Relaxed surfaces of SrZnGa (P63/mmc)

Miller indices refer to the conventional cell with roughly a = 4.4 Å, c = 8.9 Å. A slab's termination, or an adsorbate's site, needn't be the most stable one. Unless it was free, the lattice is the bulk crystal's, which may come from another functional.

A (0001) slab (4 Ga, 4 Sr and 4 Zn atoms, net moment 0.3 μB), relaxed in r2SCAN with the first 6 atoms held:
12
Lattice="4.4807 0 0 -2.2403 3.8804 0 0 0 30.5155" pbc="T T F"
Sr 0 0 12.019
Zn 2.24 1.293 14.178
Ga 0 2.587 14.178
Sr 0 0 16.337
Ga 2.24 1.293 18.497
Zn 0 2.587 18.497
Sr 0 0 7.848
Ga 2.24 1.293 9.745
Zn 0 2.587 9.83
Sr 0 0 20.6
Zn 2.24 1.293 22.601
Ga 0 2.587 22.579

A (0001) slab (8 Ga, 8 Sr and 8 Zn atoms, net moment 0.2 μB), relaxed in r2SCAN with the first 10 atoms held:
24
Lattice="4.4807 0 0 0 7.7607 0 0 0 32.6748" pbc="T T F"
Zn 2.24 1.293 14.178
Ga 0 2.587 14.178
Zn 0 5.174 14.178
Ga 2.24 6.467 14.178
Sr 0 0 16.337
Sr 2.24 3.88 16.337
Ga 2.24 1.293 18.497
Zn 0 2.587 18.497
Ga 0 5.174 18.497
Zn 2.24 6.467 18.497
Sr 0 7.753 7.954
Ga 2.24 1.322 9.761
Zn 2.24 6.45 9.847
Zn 0 2.623 9.87
Ga 0 5.16 9.933
Sr 0 0.02 12.033
Sr 2.24 3.86 11.969
Sr 2.24 3.861 20.642
Sr 0 0.021 20.706
Ga 2.24 6.481 22.742
Zn 2.24 1.257 22.805
Zn 0 5.191 22.828
Ga 0 2.558 22.914
Sr 2.24 3.888 24.721

A (10-12) slab (8 Ga, 8 Sr and 8 Zn atoms, net moment 1.4 μB), relaxed in r2SCAN with the first 12 atoms held:
24
Lattice="4.4807 0 0 0 11.6118 0 0 0 25.0213" pbc="T T F"
Ga 0 1.361 10.586
Zn 2.24 7.167 10.586
Sr 2.24 3.832 11.067
Sr 0 9.637 11.067
Zn 2.24 0.496 11.549
Ga 0 6.302 11.549
Zn 0 4.573 13.473
Ga 2.24 10.379 13.473
Sr 0 1.238 13.954
Sr 2.24 7.044 13.954
Ga 2.24 3.709 14.435
Zn 0 9.515 14.435
Ga 2.24 3.731 7.87
Zn 0 9.459 7.903
Sr 0 6.217 8.137
Sr 2.24 0.436 8.218
Zn 0 2.902 8.536
Ga 2.24 8.748 8.548
Zn 2.24 2.167 16.486
Ga 0 7.933 16.473
Sr 0 4.634 16.804
Sr 2.24 10.464 16.885
Zn 2.24 7.223 17.119
Ga 0 1.338 17.151

A (10-13) slab (10 Ga, 10 Sr and 10 Zn atoms, net moment 0.1 μB), relaxed in r2SCAN with the first 10 atoms held:
30
Lattice="4.4807 0 0 2.2403 14.4955 0 0 0 26.7682" pbc="T T F"
Zn 4.481 8.511 11.361
Ga 2.24 7.472 12.132
Sr 2.24 10.836 12.324
Ga 2.24 14.201 12.517
Zn 4.481 13.162 13.288
Sr 2.24 2.031 13.48
Zn 2.24 5.395 13.673
Ga 4.481 4.356 14.444
Sr 4.481 7.72 14.637
Ga 4.481 11.084 14.829
Sr 4.481 2.631 7.761
Ga 4.481 5.826 8.078
Zn 2.24 4.825 8.537
Sr 2.24 8.154 8.789
Zn 2.24 11.403 9.234
Ga 4.481 10.544 9.733
Ga 2.24 2.678 10.047
Sr 4.481 13.856 10.094
Zn 4.481 1.705 10.903
Sr 4.481 5.106 11.216
Sr 2.24 13.448 15.63
Zn 2.24 10.083 15.747
Zn 4.481 2.263 16.001
Ga 2.24 1.169 16.685
Sr 2.24 4.587 16.886
Ga 2.24 7.937 17.255
Zn 4.481 7.034 17.687
Zn 4.481 13.475 17.997
Sr 4.481 10.209 18.25
Ga 2.24 12.523 18.63

A (20-23) slab (14 Ga, 14 Sr and 14 Zn atoms, net moment 1.2 μB), relaxed in r2SCAN with the first 15 atoms held:
42
Lattice="4.4807 0 0 2.2403 20.8311 0 0 0 26.9308" pbc="T T F"
Zn 4.481 17.562 11.722
Sr 2.24 20.076 11.856
Zn 2.24 1.758 11.991
Ga 2.24 11.812 12.527
Sr 4.481 14.326 12.661
Ga 2.24 16.839 12.795
Zn 4.481 6.062 13.331
Sr 2.24 8.576 13.465
Zn 4.481 11.089 13.6
Ga 2.24 0.312 14.136
Sr 4.481 2.826 14.27
Ga 2.24 5.339 14.404
Zn 2.24 15.394 14.94
Sr 4.481 17.907 15.074
Zn 2.24 20.421 15.208
Ga 2.24 4.446 7.905
Sr 4.481 6.836 8.019
Zn 4.481 3.654 8.626
Sr 2.24 1.199 8.663
Zn 2.24 19.443 8.76
Sr 2.24 16.252 9.431
Ga 4.481 13.753 9.525
Ga 4.481 18.792 9.471
Zn 2.24 8.009 10.175
Sr 4.481 10.55 10.256
Zn 2.24 13.019 10.283
Ga 4.481 2.356 10.819
Sr 2.24 4.867 11.11
Ga 4.481 7.465 11.231
Sr 2.24 12.379 15.537
Ga 4.481 14.724 16.067
Ga 4.481 10.018 16.163
Zn 2.24 4.053 16.648
Sr 4.481 6.605 16.697
Zn 2.24 9.168 16.814
Ga 4.481 3.323 17.404
Sr 2.24 0.731 17.479
Ga 2.24 18.958 17.454
Zn 4.481 12.504 17.744
Sr 2.24 15.579 18.182
Zn 4.481 18.236 18.171
Ga 2.24 11.146 18.398
